Relaxed structures from a DFT study of O at the coincidence interface of Cu(111) with O-terminated α-quartz SiO2(0001)

They can include metastable forms and reference structures, such as a clean host or a free molecule. Learned potentials proposed many of the starting structures, and made any amorphous part.

A periodic cell (Cu87O37Si15), relaxed in r2SCAN with the first 21 atoms held:
139
Lattice="7.585 4.3792 0 -7.585 4.3792 0 0.9284 1.6236 25.1475" pbc="T T T"
Si -5.202 5.273 21.644
Si -0.145 5.273 21.644
Si 4.911 5.273 21.644
O -0.626 3.957 22.442
O 4.431 3.957 22.442
O 1.903 8.336 22.442
O -5.014 6.44 22.781
O 0.042 6.44 22.781
O 5.099 6.44 22.781
Cu -2.304 3.803 23.806
Cu 2.752 3.803 23.806
Cu 0.224 8.182 23.806
Cu 0.218 3.717 24.172
Cu -6.228 5.935 24.248
Cu -3.625 5.899 24.156
Cu -1.172 5.935 24.248
Cu 1.432 5.899 24.156
Cu 3.885 5.936 24.248
Cu 6.489 5.899 24.156
Cu -2.31 8.096 24.172
Cu 2.747 8.097 24.172
Cu -2.066 1.407 1.005
Cu 0.49 1.423 1.024
Cu -3.335 3.567 0.988
Cu 1.722 3.567 0.987
Cu -4.596 5.786 1.004
Cu -2.037 5.803 1.025
Cu 0.462 5.786 1.005
Cu 3.019 5.801 1.024
Cu -0.805 7.947 0.988
Cu -5.844 3.577 1.074
Cu -0.789 3.58 1.075
Cu 4.27 3.579 1.075
Cu -2.087 2.868 3.087
Cu 0.46 2.869 3.107
Cu 2.971 2.867 3.083
Cu -5.867 5.06 3.086
Cu -3.34 5.055 3.07
Cu -0.809 5.064 3.089
Cu 1.717 5.053 3.073
Cu 4.249 5.061 3.091
Cu 6.772 5.055 3.076
Cu -2.065 7.249 3.112
Cu 0.444 7.246 3.089
Cu 2.99 7.245 3.108
Cu -0.839 2.145 5.143
Cu -2.098 4.338 5.143
Cu 2.962 4.332 5.144
Cu -3.363 6.523 5.14
Cu 1.695 6.518 5.144
Cu 0.429 8.712 5.146
Cu 1.701 2.142 5.158
Cu -4.623 4.337 5.152
Cu 0.435 4.339 5.157
Cu 5.494 4.339 5.169
Cu -0.825 6.524 5.172
Cu 4.232 6.522 5.167
Cu 0.401 1.422 7.191
Cu -3.372 3.612 7.224
Cu -0.862 3.615 7.201
Cu 1.682 3.613 7.223
Cu 4.207 3.607 7.207
Cu -4.639 5.803 7.226
Cu -2.118 5.807 7.202
Cu 0.419 5.8 7.247
Cu 2.943 5.788 7.202
Cu 1.673 7.98 7.192
Cu 5.473 5.804 7.255
Cu -0.843 7.993 7.255
Cu 0.365 2.89 9.228
Cu -5.96 5.057 9.218
Cu 2.914 7.235 9.23
Cu -2.121 2.894 9.333
Cu 2.938 2.889 9.312
Cu 4.166 5.046 9.272
Cu -3.384 5.089 9.302
Cu -0.906 5.075 9.258
Cu 1.673 5.08 9.322
Cu 6.736 5.099 9.343
Cu -2.157 7.255 9.273
Cu 0.425 7.267 9.342
Cu 1.516 2.173 11.185
Cu -4.725 4.24 11.17
Cu 0.316 4.363 11.218
Cu -0.917 6.511 11.246
Cu 4.152 6.481 11.235
Cu 5.403 4.336 11.258
Cu -2.169 4.342 11.417
Cu 2.882 4.335 11.422
Cu 0.332 8.693 11.431
Cu -0.945 2.16 11.506
Cu 1.613 6.501 11.493
Cu -3.414 6.568 11.571
O -4.939 5.656 12.346
Cu 0.968 3.313 13.323
Cu 3.589 7.667 13.323
O 2.577 4.163 13.386
O -2.454 4.272 13.37
Cu -1.359 7.688 13.361
O 0.195 8.604 13.427
O -0.571 2.346 13.516
O 2.05 6.698 13.489
O -2.918 6.861 13.643
Si 2.433 5.415 14.399
Si -2.626 5.485 14.429
Si 7.49 5.467 14.422
O 1.247 1.498 15.235
O -1.238 5.707 15.241
O 3.829 5.74 15.162
O 6.348 5.031 15.492
O -3.811 5.074 15.463
O 1.304 5.059 15.509
Si -0.088 5.307 16.292
Si 4.952 5.326 16.251
Si -5.188 5.367 16.254
O 1.934 8.364 16.949
O -0.502 3.937 17.031
O 4.505 3.971 16.997
O -4.975 6.528 17.347
O 0.077 6.517 17.342
O 5.126 6.546 17.289
Si -1.532 3.241 18.065
Si 3.531 3.255 18.073
Si 0.999 7.634 18.052
O -2.496 4.365 18.71
O 2.562 4.365 18.729
O 0.031 8.731 18.732
O 1.942 6.914 19.148
O -0.654 2.496 19.192
O -3.135 6.906 19.18
Si -2.666 5.51 19.848
Si 2.397 5.527 19.846
Si 7.442 5.498 19.863
O 3.828 5.769 20.549
O -6.298 5.764 20.557
O -1.238 5.755 20.553
O -3.776 5.023 20.911
O 1.286 5.049 20.913
O 6.345 5.005 20.936

A periodic cell (Cu86O37Si15), relaxed in r2SCAN with the first 21 atoms held:
138
Lattice="7.585 4.3792 0 -7.585 4.3792 0 0.9284 1.6236 25.1475" pbc="T T T"
Si -5.202 5.273 21.644
Si -0.145 5.273 21.644
Si 4.911 5.273 21.644
O -0.626 3.957 22.442
O 4.431 3.957 22.442
O 1.903 8.336 22.442
O -5.014 6.44 22.781
O 0.042 6.44 22.781
O 5.099 6.44 22.781
Cu -2.304 3.803 23.806
Cu 2.752 3.803 23.806
Cu 0.224 8.182 23.806
Cu 0.218 3.717 24.172
Cu -6.228 5.935 24.248
Cu -3.625 5.899 24.156
Cu -1.172 5.935 24.248
Cu 1.432 5.899 24.156
Cu 3.885 5.936 24.248
Cu 6.489 5.899 24.156
Cu -2.31 8.096 24.172
Cu 2.747 8.097 24.172
Cu -2.053 1.403 1.015
Cu 0.502 1.418 1.03
Cu -3.324 3.565 0.996
Cu 1.733 3.562 0.993
Cu -4.581 5.779 1.018
Cu -2.028 5.797 1.03
Cu 0.474 5.781 1.013
Cu 3.03 5.8 1.029
Cu -0.796 7.942 0.993
Cu -5.834 3.574 1.084
Cu -0.778 3.575 1.081
Cu 4.28 3.576 1.08
Cu -2.062 2.859 3.104
Cu 0.486 2.857 3.116
Cu 2.996 2.859 3.099
Cu -5.841 5.049 3.104
Cu -3.316 5.044 3.097
Cu 1.739 5.047 3.083
Cu 6.799 5.043 3.086
Cu -0.789 5.052 3.1
Cu 4.271 5.057 3.1
Cu -2.046 7.238 3.118
Cu 0.464 7.235 3.103
Cu 3.014 7.239 3.127
Cu -0.796 2.126 5.16
Cu 1.74 2.126 5.179
Cu -4.586 4.323 5.192
Cu -2.065 4.319 5.179
Cu 0.465 4.322 5.161
Cu 2.994 4.328 5.156
Cu 5.526 4.327 5.168
Cu -3.331 6.511 5.17
Cu -0.804 6.505 5.183
Cu 1.726 6.51 5.168
Cu 4.268 6.517 5.195
Cu 0.469 8.694 5.169
Cu 0.465 1.393 7.224
Cu -0.806 3.582 7.227
Cu 1.723 3.603 7.224
Cu 4.251 3.607 7.217
Cu -2.089 5.777 7.249
Cu 0.447 5.779 7.244
Cu 2.989 5.786 7.229
Cu -0.806 7.968 7.246
Cu 1.727 7.964 7.246
Cu -3.328 3.598 7.298
Cu -4.593 5.787 7.281
Cu 5.53 5.783 7.264
Cu 0.459 2.846 9.255
Cu 3.001 2.928 9.292
Cu -5.876 5.015 9.3
Cu -0.86 5.032 9.284
Cu 1.725 5.071 9.307
Cu 4.24 5.065 9.301
Cu 6.826 5.065 9.338
Cu -2.101 7.241 9.277
Cu 0.469 7.24 9.324
Cu 2.974 7.221 9.328
Cu -2.045 2.857 9.367
Cu -3.352 5.045 9.41
Cu 0.429 4.315 11.22
O -4.523 5.19 11.23
Cu 1.683 2.157 11.256
Cu 5.517 4.356 11.257
Cu -0.81 6.473 11.251
Cu 4.263 6.474 11.308
Cu 2.983 4.335 11.418
Cu 1.671 6.456 11.424
Cu 0.422 8.65 11.444
Cu -0.792 2.141 11.494
Cu -2.029 4.294 11.475
Cu -3.233 6.643 11.527
Cu -4.689 3.841 12.5
O -2.744 4.076 13.261
Cu 1.097 3.33 13.356
O 2.668 4.25 13.377
O 2.125 6.793 13.409
Cu -1.488 7.6 13.368
O 0.058 8.563 13.409
O -0.45 2.374 13.527
O -3.025 6.658 13.58
Si -2.668 5.262 14.344
Si 2.518 5.552 14.349
Si 7.512 5.447 14.415
O -1.196 5.512 15.02
O -6.222 5.744 15.117
O 3.901 5.822 15.131
O 1.36 5.159 15.437
O -3.722 4.979 15.542
O 6.401 5.082 15.532
Si -5.13 5.308 16.242
Si -0.076 5.31 16.172
Si 4.975 5.375 16.244
O -0.45 3.969 16.994
O 4.496 4.017 16.971
O 1.938 8.355 16.981
O -0.004 6.572 17.184
O -4.966 6.537 17.272
O 5.156 6.578 17.297
Si 3.541 3.248 18.028
Si -1.473 3.264 18.041
Si 0.944 7.601 18.009
O 2.562 4.314 18.736
O -2.439 4.365 18.718
O -0.001 8.694 18.729
O -0.586 2.497 19.147
O 1.853 6.822 19.093
O -3.116 6.888 19.121
Si -2.653 5.516 19.837
Si 2.382 5.486 19.837
Si 7.447 5.487 19.839
O -6.297 5.737 20.547
O -1.238 5.779 20.564
O 3.805 5.762 20.554
O -3.776 5.04 20.897
O 1.283 5.018 20.921
O 6.335 5.029 20.915

A periodic cell (Cu87O37Si15), relaxed in r2SCAN with the first 21 atoms held:
139
Lattice="7.585 4.3792 0 -7.585 4.3792 0 0.9284 1.6236 25.1475" pbc="T T T"
Si -5.202 5.273 21.644
Si -0.145 5.273 21.644
Si 4.911 5.273 21.644
O -0.626 3.957 22.442
O 4.431 3.957 22.442
O 1.903 8.336 22.442
O -5.014 6.44 22.781
O 0.042 6.44 22.781
O 5.099 6.44 22.781
Cu -2.304 3.803 23.806
Cu 2.752 3.803 23.806
Cu 0.224 8.182 23.806
Cu 0.218 3.717 24.172
Cu -6.228 5.935 24.248
Cu -3.625 5.899 24.156
Cu -1.172 5.935 24.248
Cu 1.432 5.899 24.156
Cu 3.885 5.936 24.248
Cu 6.489 5.899 24.156
Cu -2.31 8.096 24.172
Cu 2.747 8.097 24.172
Cu -2.03 1.4 1.01
Cu 0.524 1.419 1.017
Cu -3.305 3.563 0.99
Cu 1.75 3.562 0.989
Cu -4.56 5.782 1.009
Cu -2.004 5.801 1.018
Cu 0.496 5.781 1.006
Cu 3.054 5.802 1.017
Cu -0.778 7.942 0.989
Cu -5.812 3.576 1.072
Cu -0.758 3.574 1.071
Cu 4.296 3.576 1.072
Cu -2.022 2.857 3.088
Cu 0.523 2.856 3.103
Cu 3.032 2.858 3.087
Cu -3.276 5.047 3.073
Cu 1.781 5.045 3.067
Cu 6.837 5.044 3.075
Cu -5.802 5.051 3.085
Cu -0.748 5.052 3.081
Cu 4.31 5.055 3.085
Cu -2.007 7.24 3.103
Cu 0.506 7.236 3.082
Cu 3.054 7.239 3.108
Cu -0.741 2.123 5.146
Cu -2.004 4.319 5.143
Cu 0.525 4.321 5.145
Cu 3.052 4.323 5.138
Cu -3.274 6.511 5.145
Cu 1.788 6.507 5.137
Cu 0.528 8.695 5.138
Cu 1.794 2.124 5.16
Cu -4.523 4.326 5.16
Cu 5.582 4.326 5.155
Cu -0.737 6.507 5.151
Cu 4.327 6.51 5.167
Cu 0.537 1.384 7.2
Cu -3.244 3.596 7.243
Cu -0.733 3.58 7.194
Cu 1.807 3.59 7.208
Cu 4.316 3.599 7.203
Cu -4.517 5.783 7.25
Cu -2.003 5.781 7.193
Cu 0.543 5.783 7.208
Cu 3.069 5.784 7.197
Cu -0.725 7.975 7.209
Cu 1.806 7.968 7.196
Cu 5.597 5.782 7.253
Cu 0.545 2.834 9.217
Cu -0.732 5.041 9.207
Cu 3.061 7.23 9.249
Cu -2.004 7.251 9.222
Cu 3.09 2.869 9.323
Cu -5.794 5.02 9.269
Cu 4.304 5.048 9.275
Cu -3.208 5.063 9.345
Cu 1.832 5.058 9.28
Cu 6.883 5.057 9.323
Cu 0.562 7.256 9.285
Cu -1.958 2.885 9.354
Cu 1.793 2.065 11.222
Cu 0.561 4.243 11.164
Cu -4.53 4.304 11.239
Cu 5.546 4.327 11.23
Cu -0.774 6.552 11.167
Cu 4.311 6.492 11.254
Cu -0.743 2.087 11.429
Cu -3.296 6.497 11.433
Cu 1.804 6.508 11.402
Cu 3.059 4.298 11.461
Cu 0.528 8.678 11.47
Cu -2.027 4.255 11.635
O -0.465 5.19 12.384
Cu 1.117 3.153 13.31
Cu -1.465 7.556 13.322
O -0.491 2.284 13.403
O 2.67 4.107 13.447
O -3.025 6.592 13.396
O 1.951 6.622 13.411
Cu 3.498 7.558 13.368
O 0.082 8.51 13.456
O -2.533 4.011 13.658
Si 2.301 5.375 14.383
Si 7.36 5.412 14.394
Si -2.745 5.395 14.451
O 1.048 1.43 15.322
O -1.434 5.835 15.308
O 3.574 5.814 15.298
O 1.076 4.98 15.363
O 6.102 5.067 15.354
O -3.979 5.189 15.472
Si -0.237 5.295 16.248
Si 4.783 5.313 16.249
Si -5.335 5.358 16.305
O -0.669 3.905 16.94
O 4.378 3.905 16.927
O 1.888 8.312 16.966
O 0.065 6.437 17.344
O -5.132 6.502 17.42
O 5.053 6.451 17.356
Si -1.587 3.181 18.056
Si 3.464 3.203 18.068
Si 0.961 7.57 18.064
O -0.006 8.668 18.745
O -2.524 4.291 18.755
O 2.555 4.335 18.762
O -0.62 2.461 19.127
O -3.141 6.848 19.118
O 1.916 6.878 19.162
Si -2.665 5.482 19.844
Si 7.444 5.473 19.844
Si 2.395 5.505 19.865
O -6.293 5.738 20.538
O -1.23 5.746 20.535
O 3.827 5.771 20.553
O -3.766 5.035 20.932
O 1.294 5.03 20.941
O 6.344 5.02 20.931

A periodic cell (Cu86O37Si15), relaxed in r2SCAN with the first 21 atoms held:
138
Lattice="7.585 4.3792 0 -7.585 4.3792 0 0.9284 1.6236 25.1475" pbc="T T T"
Si -5.202 5.273 21.644
Si -0.145 5.273 21.644
Si 4.911 5.273 21.644
O -0.626 3.957 22.442
O 4.431 3.957 22.442
O 1.903 8.336 22.442
O -5.014 6.44 22.781
O 0.042 6.44 22.781
O 5.099 6.44 22.781
Cu -2.304 3.803 23.806
Cu 2.752 3.803 23.806
Cu 0.224 8.182 23.806
Cu 0.218 3.717 24.172
Cu -6.228 5.935 24.248
Cu -3.625 5.899 24.156
Cu -1.172 5.935 24.248
Cu 1.432 5.899 24.156
Cu 3.885 5.936 24.248
Cu 6.489 5.899 24.156
Cu -2.31 8.096 24.172
Cu 2.747 8.097 24.172
Cu -2.062 1.41 1.011
Cu 0.497 1.425 1.026
Cu -3.329 3.571 0.995
Cu 1.727 3.57 0.991
Cu -4.588 5.787 1.01
Cu -2.031 5.805 1.025
Cu 0.469 5.788 1.008
Cu 3.023 5.803 1.031
Cu -0.801 7.949 0.991
Cu -5.838 3.581 1.077
Cu -0.783 3.581 1.078
Cu 4.274 3.582 1.078
Cu -2.074 2.872 3.1
Cu 0.471 2.871 3.111
Cu 2.982 2.873 3.094
Cu -5.851 5.064 3.092
Cu -3.327 5.06 3.083
Cu -0.799 5.065 3.094
Cu 1.725 5.057 3.085
Cu 4.258 5.066 3.1
Cu 6.785 5.059 3.08
Cu 0.457 7.248 3.09
Cu -2.056 7.253 3.112
Cu 3.003 7.25 3.119
Cu 0.453 8.717 5.148
Cu -0.821 2.148 5.158
Cu 1.716 2.149 5.163
Cu -4.599 4.345 5.17
Cu -2.083 4.343 5.163
Cu 0.441 4.337 5.17
Cu 2.973 4.344 5.161
Cu 5.507 4.348 5.171
Cu -3.348 6.538 5.154
Cu -0.811 6.531 5.16
Cu 1.712 6.524 5.156
Cu 4.248 6.529 5.19
Cu 0.44 1.423 7.202
Cu -0.852 3.604 7.234
Cu 1.695 3.618 7.232
Cu 4.225 3.637 7.229
Cu -4.615 5.822 7.238
Cu -2.097 5.819 7.205
Cu 0.429 5.801 7.235
Cu 2.963 5.808 7.235
Cu -0.815 7.993 7.228
Cu 1.705 7.993 7.21
Cu -3.347 3.622 7.27
Cu 5.496 5.808 7.28
Cu 0.397 2.877 9.249
Cu 2.985 2.929 9.319
Cu -5.902 5.077 9.259
Cu -3.355 5.114 9.317
Cu -0.881 5.051 9.26
Cu 1.7 5.101 9.309
Cu 4.173 5.111 9.335
Cu 6.809 5.064 9.29
Cu -2.109 7.286 9.252
Cu 0.462 7.267 9.315
Cu 2.934 7.281 9.289
Cu -2.132 2.88 9.412
O 4.916 6.171 11.138
Cu 1.675 2.151 11.213
Cu -4.678 4.421 11.23
Cu 0.403 4.38 11.224
Cu -0.852 6.527 11.207
Cu 5.478 4.337 11.259
Cu 2.902 4.31 11.43
Cu -2.101 4.383 11.412
Cu 1.688 6.558 11.42
Cu 0.423 8.714 11.432
Cu -0.755 2.194 11.489
Cu -3.362 6.558 11.457
Cu 3.69 7.521 13.099
Cu 1.06 3.237 13.318
O -2.395 4.127 13.341
Cu -1.462 7.591 13.331
O 2.649 4.119 13.408
O 2.107 6.646 13.357
O 0.105 8.51 13.419
O -0.486 2.306 13.55
O -3.023 6.656 13.482
Si -2.63 5.357 14.367
Si 2.455 5.416 14.354
Si 7.499 5.388 14.422
O -1.242 5.721 15.138
O 3.842 5.773 15.125
O -6.277 5.72 15.184
O 1.297 5.109 15.447
O -3.755 4.985 15.47
O 6.349 5.01 15.503
Si -5.139 5.285 16.247
Si -0.105 5.332 16.222
Si 4.944 5.336 16.232
O -0.528 3.964 16.962
O 4.463 3.987 16.966
O 1.987 8.31 16.986
O -4.957 6.495 17.294
O 0.043 6.539 17.278
O 5.128 6.551 17.271
Si -1.516 3.245 18.03
Si 3.526 3.228 18.045
Si 0.99 7.602 18.046
O -2.475 4.347 18.714
O 2.546 4.305 18.738
O 0.04 8.711 18.727
O -0.605 2.49 19.125
O 1.898 6.843 19.139
O -3.115 6.884 19.133
Si -2.657 5.503 19.838
Si 2.388 5.477 19.849
Si 7.451 5.498 19.841
O 3.817 5.748 20.544
O -1.233 5.759 20.548
O -6.296 5.759 20.551
O -3.778 5.033 20.899
O 1.285 5.013 20.927
O 6.337 5.031 20.909

A periodic cell (Cu87O37Si15), relaxed in r2SCAN with the first 21 atoms held:
139
Lattice="7.585 4.3792 0 -7.585 4.3792 0 0.9284 1.6236 25.1475" pbc="T T T"
Si -5.202 5.273 21.644
Si -0.145 5.273 21.644
Si 4.911 5.273 21.644
O -0.626 3.957 22.442
O 4.431 3.957 22.442
O 1.903 8.336 22.442
O -5.014 6.44 22.781
O 0.042 6.44 22.781
O 5.099 6.44 22.781
Cu -2.304 3.803 23.806
Cu 2.752 3.803 23.806
Cu 0.224 8.182 23.806
Cu 0.218 3.717 24.172
Cu -6.228 5.935 24.248
Cu -3.625 5.899 24.156
Cu -1.172 5.935 24.248
Cu 1.432 5.899 24.156
Cu 3.885 5.936 24.248
Cu 6.489 5.899 24.156
Cu -2.31 8.096 24.172
Cu 2.747 8.097 24.172
Cu -2.074 1.423 0.998
Cu 0.484 1.438 1.018
Cu -3.342 3.583 0.985
Cu 1.715 3.583 0.986
Cu -4.603 5.803 0.996
Cu -2.044 5.818 1.019
Cu 0.452 5.802 0.996
Cu 3.014 5.816 1.018
Cu -0.812 7.963 0.987
Cu -5.85 3.592 1.071
Cu -0.795 3.595 1.07
Cu 4.264 3.593 1.071
Cu -2.101 2.897 3.077
Cu 0.446 2.897 3.096
Cu 2.957 2.897 3.075
Cu -5.88 5.089 3.074
Cu -3.356 5.084 3.061
Cu -0.824 5.092 3.079
Cu 1.702 5.083 3.06
Cu 4.236 5.089 3.081
Cu 6.758 5.083 3.067
Cu -2.078 7.277 3.103
Cu 0.429 7.274 3.081
Cu 2.979 7.272 3.1
Cu -0.86 2.189 5.125
Cu 1.677 2.184 5.138
Cu -4.645 4.375 5.138
Cu -2.121 4.381 5.132
Cu 0.41 4.382 5.139
Cu 2.94 4.377 5.129
Cu -3.387 6.566 5.125
Cu 1.674 6.557 5.128
Cu 0.41 8.755 5.128
Cu 5.472 4.38 5.159
Cu -0.849 6.565 5.162
Cu 4.213 6.563 5.155
Cu 0.368 1.48 7.168
Cu -3.403 3.658 7.211
Cu -0.891 3.674 7.182
Cu 1.648 3.67 7.194
Cu 4.176 3.665 7.19
Cu -4.682 5.847 7.198
Cu 2.92 5.847 7.187
Cu -2.153 5.862 7.188
Cu 0.391 5.856 7.231
Cu 5.45 5.862 7.244
Cu 1.645 8.023 7.176
Cu -0.855 8.055 7.225
Cu 0.323 2.955 9.195
Cu 2.892 2.964 9.225
Cu -6.043 5.087 9.175
Cu -3.415 5.135 9.236
Cu -0.942 5.157 9.244
Cu 2.868 7.296 9.221
Cu -2.145 7.358 9.215
Cu -2.155 2.977 9.327
Cu 1.646 5.135 9.291
Cu 4.147 5.123 9.263
Cu 6.689 5.173 9.345
Cu 0.382 7.31 9.35
O -4.252 6.188 10.969
Cu 1.44 2.219 11.173
Cu -4.808 4.317 11.183
Cu 0.278 4.448 11.19
Cu 4.122 6.579 11.231
Cu 5.384 4.432 11.275
Cu -0.987 6.602 11.257
Cu -2.194 4.421 11.403
Cu 2.843 4.449 11.371
Cu 0.297 8.772 11.411
Cu -0.957 2.256 11.524
Cu 1.584 6.587 11.508
Cu -3.327 6.913 12.378
Cu 0.947 3.391 13.29
O -2.675 4.498 13.33
Cu 3.477 7.751 13.342
O 2.635 4.101 13.37
Cu -1.23 7.753 13.437
O 0.319 8.723 13.399
O 2.065 6.63 13.583
O -0.563 2.438 13.66
O -2.735 7.001 14.177
Si 2.572 5.344 14.425
Si 7.617 5.535 14.461
Si -2.497 5.458 14.624
O 4.033 5.661 15.059
O -0.991 5.371 15.181
O -6.127 5.868 15.176
O 1.55 4.963 15.636
O 6.548 5.028 15.584
O -3.624 5.032 15.703
Si 5.097 5.34 16.242
Si 0.116 5.215 16.343
Si -5.078 5.394 16.322
O 1.972 8.431 17.025
O 4.606 4.045 17.064
O -0.301 3.932 17.213
O 0.148 6.547 17.249
O 5.213 6.636 17.196
O -4.927 6.615 17.348
Si -1.481 3.264 18.098
Si 3.588 3.321 18.093
Si 1.004 7.655 18.059
O -2.468 4.398 18.69
O 2.593 4.413 18.73
O -0.006 8.717 18.732
O -3.111 6.938 19.202
O 1.916 6.931 19.176
O -0.729 2.46 19.267
Si -2.658 5.526 19.847
Si 7.425 5.466 19.888
Si 2.4 5.55 19.864
O -6.303 5.744 20.55
O -1.229 5.758 20.55
O 3.837 5.795 20.553
O -3.78 5.03 20.895
O 1.292 5.045 20.919
O 6.349 4.954 20.969

A periodic cell (Cu87O37Si15), relaxed in r2SCAN with the first 21 atoms held:
139
Lattice="7.585 4.3792 0 -7.585 4.3792 0 0.9284 1.6236 25.1475" pbc="T T T"
Si -5.202 5.273 21.644
Si -0.145 5.273 21.644
Si 4.911 5.273 21.644
O -0.626 3.957 22.442
O 4.431 3.957 22.442
O 1.903 8.336 22.442
O -5.014 6.44 22.781
O 0.042 6.44 22.781
O 5.099 6.44 22.781
Cu -2.304 3.803 23.806
Cu 2.752 3.803 23.806
Cu 0.224 8.182 23.806
Cu 0.218 3.717 24.172
Cu -6.228 5.935 24.248
Cu -3.625 5.899 24.156
Cu -1.172 5.935 24.248
Cu 1.432 5.899 24.156
Cu 3.885 5.936 24.248
Cu 6.489 5.899 24.156
Cu -2.31 8.096 24.172
Cu 2.747 8.097 24.172
Cu -2.018 1.389 1.008
Cu 0.538 1.411 1.013
Cu -3.296 3.55 0.985
Cu 1.761 3.549 0.984
Cu -4.544 5.769 1.006
Cu -1.99 5.79 1.013
Cu 0.511 5.767 1.007
Cu 3.067 5.79 1.013
Cu -0.765 7.93 0.987
Cu -5.803 3.564 1.067
Cu -0.747 3.564 1.068
Cu 4.312 3.565 1.066
Cu -1.998 2.834 3.08
Cu 0.547 2.836 3.096
Cu 3.062 2.834 3.077
Cu -5.775 5.031 3.074
Cu -3.248 5.021 3.064
Cu -0.721 5.03 3.079
Cu 1.807 5.019 3.066
Cu 4.337 5.029 3.078
Cu 6.864 5.023 3.066
Cu -1.977 7.216 3.098
Cu 0.534 7.212 3.079
Cu 3.076 7.214 3.095
Cu -0.706 2.098 5.136
Cu 1.833 2.097 5.142
Cu -4.491 4.288 5.137
Cu -1.965 4.287 5.131
Cu 0.563 4.287 5.144
Cu 3.093 4.284 5.13
Cu 5.625 4.294 5.143
Cu -3.228 6.474 5.13
Cu 1.825 6.469 5.137
Cu 4.356 6.475 5.146
Cu 0.567 8.666 5.126
Cu -0.691 6.475 5.15
Cu 0.585 1.361 7.178
Cu -3.197 3.55 7.204
Cu 1.859 3.549 7.206
Cu 4.385 3.546 7.188
Cu -0.684 3.554 7.205
Cu -4.462 5.739 7.203
Cu -1.932 5.736 7.184
Cu 0.595 5.723 7.223
Cu 3.12 5.718 7.193
Cu 5.633 5.751 7.218
Cu -0.665 7.93 7.201
Cu 1.851 7.915 7.185
Cu 0.597 2.806 9.224
Cu -5.725 4.982 9.183
Cu 6.917 5.013 9.236
Cu -1.909 7.179 9.232
Cu 3.145 7.151 9.207
Cu -1.892 2.831 9.326
Cu 3.173 2.828 9.271
Cu -3.139 5.015 9.254
Cu -0.667 4.987 9.286
Cu 1.907 4.996 9.309
Cu 4.399 4.968 9.279
Cu 0.606 7.168 9.271
Cu 1.941 2.199 11.226
Cu -4.252 4.191 11.197
Cu 5.725 4.243 11.233
Cu 0.606 4.265 11.235
O -6.067 4.726 11.182
Cu 4.447 6.38 11.228
Cu -0.65 6.408 11.262
Cu -3.124 6.464 11.349
Cu -0.644 2.035 11.385
Cu 1.891 6.413 11.363
Cu -1.87 4.214 11.531
Cu 3.164 4.272 11.518
Cu 0.427 8.277 12.405
O -0.222 2.005 13.33
O -3.216 6.51 13.341
Cu 3.762 7.444 13.327
Cu 1.211 3.131 13.366
O 2.05 6.773 13.382
Cu -1.682 7.509 13.434
O -2.316 4.047 13.639
O 2.632 4.242 13.596
O -0.203 8.265 14.216
Si -2.917 5.338 14.423
Si 2.118 5.529 14.434
Si 7.192 5.442 14.634
O 0.669 5.207 15.086
O -4.326 5.008 15.161
O 5.705 5.594 15.225
O -1.845 5.856 15.535
O 3.152 5.907 15.631
O 0.77 1.473 15.686
Si -0.458 5.38 16.233
Si -5.418 5.318 16.315
Si 4.551 5.513 16.34
O -0.697 3.938 16.928
O 4.446 4.027 16.962
O 1.911 8.3 17.058
O -4.902 6.468 17.309
O -0.016 6.485 17.315
O 4.908 6.582 17.481
Si 3.536 3.237 18.05
Si -1.601 3.244 18.085
Si 0.917 7.555 18.088
O 2.53 4.301 18.732
O -2.482 4.396 18.774
O -0.034 8.674 18.757
O -0.615 2.479 19.108
O 1.838 6.815 19.178
O -3.1 6.937 19.159
Si 7.44 5.492 19.842
Si 2.376 5.456 19.861
Si -2.651 5.559 19.875
O -6.288 5.738 20.527
O 3.811 5.736 20.543
O -1.216 5.806 20.56
O 1.287 4.974 20.946
O 6.346 5.048 20.934
O -3.76 5.07 20.933
